Relaxed structures: WSi2N4 on CdI2

In the stack, the two sheets are strained by up to about 3% to share a cell.

The stack (Cd4I8N36Si18W9), relaxed in r2SCAN+rVV10:
75
Lattice="8.5953 0 0 -4.2977 7.4438 0 0 0 27.9517" pbc="T T F"
I -0.001 2.48 7.018
I 4.297 2.481 7.016
I -2.15 6.203 7.018
I 2.148 6.203 7.019
Cd 4.297 0 8.729
Cd 8.594 -0.001 8.728
Cd 2.149 3.721 8.729
Cd 6.445 3.721 8.729
I 2.152 1.242 10.43
I 6.442 1.241 10.435
I 0.001 4.963 10.437
I 4.296 4.958 10.434
N 1.741 0.996 13.979
N 4.607 0.997 13.963
N 7.475 0.996 13.971
N 0.31 3.476 13.965
N 3.174 3.478 13.963
N 6.04 3.478 13.96
N -1.124 5.961 13.966
N 1.743 5.96 13.962
N 4.608 5.962 13.971
Si 0.31 1.824 14.474
Si 3.175 1.824 14.47
Si 6.04 1.824 14.467
Si -1.123 4.305 14.467
Si 1.742 4.305 14.467
Si 4.608 4.305 14.467
Si -2.555 6.787 14.474
Si 0.31 6.787 14.467
Si 3.175 6.787 14.471
N 0.309 1.824 16.204
N 3.175 1.824 16.201
N 6.039 1.824 16.199
N -1.123 4.305 16.2
N 1.742 4.305 16.199
N 4.607 4.305 16.199
N -2.555 6.786 16.204
N 0.31 6.786 16.2
N 3.174 6.786 16.202
W 0.31 0.17 17.468
W 3.176 0.17 17.467
W 6.04 0.17 17.467
W -1.123 2.652 17.467
W 1.743 2.652 17.467
W 4.608 2.651 17.467
W -2.555 5.132 17.467
W 0.31 5.133 17.466
W 3.175 5.132 17.467
N 0.31 1.824 18.732
N 3.176 1.824 18.732
N 6.041 1.824 18.732
N -1.122 4.306 18.732
N 1.743 4.306 18.732
N 4.608 4.305 18.732
N -2.555 6.787 18.732
N 0.311 6.787 18.732
N 3.175 6.787 18.732
Si 0.311 1.825 20.465
Si 3.176 1.825 20.464
Si 6.041 1.825 20.464
Si -1.122 4.306 20.464
Si 1.743 4.306 20.464
Si 4.609 4.306 20.464
Si -2.554 6.788 20.465
Si 0.311 6.788 20.464
Si 3.176 6.788 20.464
N 1.743 0.997 20.97
N 4.608 0.997 20.969
N 7.473 0.997 20.969
N 0.311 3.479 20.969
N 3.176 3.479 20.969
N 6.041 3.479 20.969
N -1.122 5.96 20.969
N 1.743 5.96 20.97
N 4.608 5.96 20.969
